Relaxed structures from a DFT study of Mo(cyclo[CCHCHCHCH])Cp adsorbed on Si-terminated Mo5Si3(110)

They can include metastable forms and reference structures, such as a clean host or a free molecule. Learned potentials proposed many of the starting structures, and made any amorphous part.

A slab (C10H9Mo51Si40), relaxed in rev-vdW-DF2 with the first 35 atoms held:
110
Lattice="14.0363 0 0 -6.6495 11.9353 0 0 0 25" pbc="T T F"
Si 1.071 0.597 6
Si 3.213 1.79 6
Si 5.356 2.984 6
Si 7.498 4.177 6
Si 9.64 5.371 6
Si -2.254 6.564 6
Si -0.111 7.758 6
Si 2.031 8.951 6
Si 4.173 10.145 6
Si 6.316 11.339 6
Mo 5.286 0.589 7.01
Mo 10.893 0.604 7.01
Mo 1.141 2.991 7.01
Mo 9.571 2.977 7.01
Mo -0.181 5.364 7.01
Mo 5.425 5.378 7.01
Mo -4.326 7.765 7.01
Mo 4.104 7.751 7.01
Mo -5.648 10.138 7.01
Mo -0.042 10.152 7.01
Si 8.089 0.597 7.129
Si -1.662 2.984 7.129
Si 2.622 5.371 7.129
Si 6.907 7.758 7.129
Si -2.845 10.145 7.129
Mo 2.634 0.311 8.058
Mo -0.491 0.882 8.058
Mo 6.918 2.699 8.058
Mo 3.793 3.269 8.058
Mo -2.833 5.086 8.058
Mo 8.078 5.656 8.058
Mo 1.451 7.473 8.058
Mo -1.674 8.043 8.058
Mo 5.736 9.86 8.058
Mo 2.611 10.43 8.058
Mo 7.03 0.022 9.418
Mo 9.138 1.185 9.411
Si 4.808 1.384 9.379
Si 1.581 2.168 9.396
Mo 11.32 2.399 9.425
Mo -0.61 3.566 9.432
Si 9.119 3.784 9.382
Si 5.873 4.578 9.368
Mo 1.569 4.777 9.425
Mo 3.671 5.954 9.419
Si -0.625 6.17 9.378
Si -3.879 6.961 9.387
Mo 5.85 7.178 9.437
Si 3.666 8.561 9.38
Si 0.409 9.349 9.374
Mo -3.891 9.553 9.407
Mo -1.783 10.733 9.388
Si -6.093 10.958 9.377
Si 4.709 11.736 9.37
Mo 7.96 8.345 9.451
Mo 6.921 2.681 10.719
Mo 3.78 3.294 10.734
Mo -2.817 5.069 10.725
Mo 8.085 5.697 10.739
Mo 1.473 7.448 10.733
Mo -1.698 8.053 10.743
Mo 2.578 10.447 10.708
Mo 2.614 0.258 10.789
Mo -0.501 0.909 10.796
Mo 5.759 9.882 10.755
Mo 5.292 0.598 11.722
Mo 10.789 0.662 11.674
Mo 1.143 3.013 11.749
Mo 9.538 3.004 11.74
Mo -0.158 5.337 11.727
Mo 5.4 5.348 11.711
Mo 4.103 7.734 11.719
Mo 8.413 10.027 11.746
Si -2.76 10.189 11.729
Mo -0.043 10.151 11.716
Si 8.057 0.596 11.835
Si 12.365 2.986 11.837
Si 2.634 5.378 11.835
Mo -4.279 7.765 11.829
Si 6.861 7.71 11.87
Si -0.105 7.759 12.749
Si 3.213 1.823 12.757
Si 5.362 2.973 12.769
Si 7.477 4.202 12.758
Si 9.655 5.347 12.781
Si -2.206 6.524 12.777
Si 2.023 8.95 12.773
Si 4.107 10.233 12.769
Si 6.091 11.544 12.836
Si 1.098 0.575 12.853
Mo 6.191 9.228 13.757
C -4.677 9.251 13.803
H 9.252 8.136 13.915
C 8.17 10.079 13.911
C -3.576 9.94 14.499
C -5.401 11.39 14.533
H -2.583 9.514 14.649
H 4.445 6.889 14.699
C -4 11.156 14.938
H 7.103 6.641 15.148
C 5.098 7.661 15.098
H -6.058 11.846 15.288
C 6.501 7.524 15.352
C 4.693 8.963 15.533
H 3.677 9.347 15.527
H -3.388 11.891 15.462
C 6.951 8.74 15.932
C 5.844 9.636 16.037
H 7.968 8.954 16.254
H 5.867 10.641 16.45

A slab (C10H9Mo51Si40), relaxed in rev-vdW-DF2 with the first 35 atoms held:
110
Lattice="14.0363 0 0 -6.6495 11.9353 0 0 0 25" pbc="T T F"
Si 1.071 0.597 6
Si 3.213 1.79 6
Si 5.356 2.984 6
Si 7.498 4.177 6
Si 9.64 5.371 6
Si -2.254 6.564 6
Si -0.111 7.758 6
Si 2.031 8.951 6
Si 4.173 10.145 6
Si 6.316 11.339 6
Mo 5.286 0.589 7.01
Mo 10.893 0.604 7.01
Mo 1.141 2.991 7.01
Mo 9.571 2.977 7.01
Mo -0.181 5.364 7.01
Mo 5.425 5.378 7.01
Mo -4.326 7.765 7.01
Mo 4.104 7.751 7.01
Mo -5.648 10.138 7.01
Mo -0.042 10.152 7.01
Si 8.089 0.597 7.129
Si -1.662 2.984 7.129
Si 2.622 5.371 7.129
Si 6.907 7.758 7.129
Si -2.845 10.145 7.129
Mo 2.634 0.311 8.058
Mo -0.491 0.882 8.058
Mo 6.918 2.699 8.058
Mo 3.793 3.269 8.058
Mo -2.833 5.086 8.058
Mo 8.078 5.656 8.058
Mo 1.451 7.473 8.058
Mo -1.674 8.043 8.058
Mo 5.736 9.86 8.058
Mo 2.611 10.43 8.058
Mo 7.041 0.011 9.423
Mo 9.142 1.192 9.429
Si 4.837 1.393 9.38
Si 1.59 2.186 9.384
Mo 11.324 2.399 9.432
Mo -0.61 3.565 9.43
Si 9.137 3.803 9.386
Si 5.888 4.58 9.379
Mo 1.559 4.793 9.429
Mo 3.675 5.951 9.424
Si -0.657 6.166 9.386
Si -3.865 6.938 9.369
Mo 5.845 7.168 9.399
Mo 7.972 8.341 9.426
Si 3.657 8.556 9.379
Si 0.394 9.34 9.378
Mo -3.903 9.548 9.425
Mo -1.783 10.735 9.399
Si -6.09 10.931 9.418
Si 4.692 11.734 9.383
Mo 2.622 0.27 10.738
Mo -0.498 0.895 10.746
Mo 6.925 2.675 10.731
Mo 3.772 3.291 10.73
Mo 1.468 7.456 10.73
Mo 5.775 9.848 10.737
Mo 2.603 10.46 10.731
Mo -2.828 5.074 10.803
Mo 8.068 5.69 10.756
Mo -1.696 8.07 10.757
Mo 5.289 0.598 11.729
Mo 10.882 0.624 11.74
Mo 9.56 2.948 11.729
Mo 1.127 3.008 11.74
Mo -0.149 5.36 11.727
Mo 5.41 5.368 11.728
Si 6.825 7.719 11.738
Mo 4.098 7.754 11.727
Mo 9.706 7.77 11.742
Si -2.767 10.195 11.737
Mo -0.027 10.158 11.728
Si 8.081 0.595 11.84
Si -1.665 2.991 11.841
Si 2.628 5.377 11.84
Mo -5.61 10.071 11.915
Si 1.077 0.599 12.773
Si 3.209 1.785 12.751
Si 5.34 2.98 12.766
Si 7.484 4.147 12.765
Si 9.58 5.378 12.818
Si -2.228 6.618 12.815
Si -0.077 7.753 12.767
Si 2.044 8.962 12.764
Si 4.181 10.146 12.755
Si 6.31 11.335 12.771
C -4.846 8.706 13.717
H 7.3 7.576 14.302
H -2.886 9.713 14.294
C 8.231 8.05 14.61
C -3.78 9.174 14.605
H 10.408 3.686 14.813
H -1.265 4.968 14.775
Mo -3.796 6.819 14.826
C 10.658 4.567 15.4
C -2.125 5.248 15.38
C 8.651 8.213 15.943
C -4.136 8.906 15.94
C -2.166 6.301 16.341
C 9.823 5.188 16.373
H 8.815 4.878 16.637
H -1.35 6.978 16.578
H 8.12 7.857 16.824
H -3.55 9.172 16.818
C -3.443 6.23 16.99
H -3.773 6.859 17.811

A slab (C10H9Mo51Si40), relaxed in rev-vdW-DF2 with the first 35 atoms held:
110
Lattice="14.0363 0 0 -6.6495 11.9353 0 0 0 25" pbc="T T F"
Si 1.071 0.597 6
Si 3.213 1.79 6
Si 5.356 2.984 6
Si 7.498 4.177 6
Si 9.64 5.371 6
Si -2.254 6.564 6
Si -0.111 7.758 6
Si 2.031 8.951 6
Si 4.173 10.145 6
Si 6.316 11.339 6
Mo 5.286 0.589 7.01
Mo 10.893 0.604 7.01
Mo 1.141 2.991 7.01
Mo 9.571 2.977 7.01
Mo -0.181 5.364 7.01
Mo 5.425 5.378 7.01
Mo -4.326 7.765 7.01
Mo 4.104 7.751 7.01
Mo -5.648 10.138 7.01
Mo -0.042 10.152 7.01
Si 8.089 0.597 7.129
Si -1.662 2.984 7.129
Si 2.622 5.371 7.129
Si 6.907 7.758 7.129
Si -2.845 10.145 7.129
Mo 2.634 0.311 8.058
Mo -0.491 0.882 8.058
Mo 6.918 2.699 8.058
Mo 3.793 3.269 8.058
Mo -2.833 5.086 8.058
Mo 8.078 5.656 8.058
Mo 1.451 7.473 8.058
Mo -1.674 8.043 8.058
Mo 5.736 9.86 8.058
Mo 2.611 10.43 8.058
Mo 7.031 0.01 9.412
Mo 9.144 1.179 9.421
Si 4.831 1.393 9.376
Si 1.599 2.192 9.373
Mo 11.321 2.397 9.42
Mo -0.608 3.566 9.418
Si 9.128 3.788 9.377
Si 5.867 4.575 9.385
Mo 1.565 4.789 9.438
Si -0.615 6.173 9.383
Si 10.153 6.959 9.377
Mo 7.958 8.341 9.428
Si 3.658 8.544 9.391
Si 0.407 9.333 9.369
Mo -3.903 9.558 9.425
Mo -1.793 10.726 9.415
Si 7.929 10.933 9.382
Si 4.686 11.725 9.378
Mo 3.683 5.957 9.471
Mo 5.847 7.166 9.452
Mo 2.642 0.279 10.72
Mo -0.502 0.901 10.733
Mo 6.938 2.675 10.692
Mo -2.808 5.071 10.731
Mo 8.039 5.667 10.746
Mo -1.695 8.058 10.713
Mo 5.708 9.812 10.747
Mo 2.588 10.446 10.709
Mo 3.818 3.293 10.756
Mo 1.495 7.499 10.769
Mo 5.275 0.573 11.72
Mo 10.896 0.636 11.713
Mo 1.121 2.939 11.718
Mo 9.593 2.971 11.718
Mo -0.178 5.355 11.732
Mo 9.707 7.759 11.727
Mo 8.379 10.135 11.733
Mo -0.064 10.187 11.697
Si 8.088 0.597 11.825
Si -1.64 2.998 11.829
Si 2.576 5.298 11.835
Si 6.92 7.766 11.82
Si -2.857 10.135 11.834
Mo 5.478 5.353 11.86
Mo 4.068 7.744 11.879
Si 4.122 10.235 12.724
Si 1.077 0.569 12.769
Si 3.21 1.787 12.758
Si 5.42 2.884 12.753
Si 7.553 4.095 12.756
Si 9.646 5.372 12.752
Si -2.255 6.574 12.772
Si -0.143 7.849 12.759
Si 6.308 11.328 12.754
Si 1.936 9.111 12.905
Mo 1.868 6.726 13.777
C 4.065 7.053 13.973
H 4.514 4.875 14.145
C 4.945 5.882 14.089
H -0.259 4.708 14.687
C 4.724 8.072 14.741
C 6.058 6.242 14.907
H 4.315 9.059 14.955
C 0.5 5.376 15.085
H 2.315 4.059 15.195
H 6.865 5.572 15.204
C 5.936 7.586 15.27
C 1.852 5.025 15.386
C 0.3 6.737 15.497
H -0.645 7.273 15.482
H 6.651 8.162 15.856
C 2.474 6.156 15.982
C 1.527 7.218 16.047
H 3.501 6.203 16.335
H 1.699 8.208 16.46
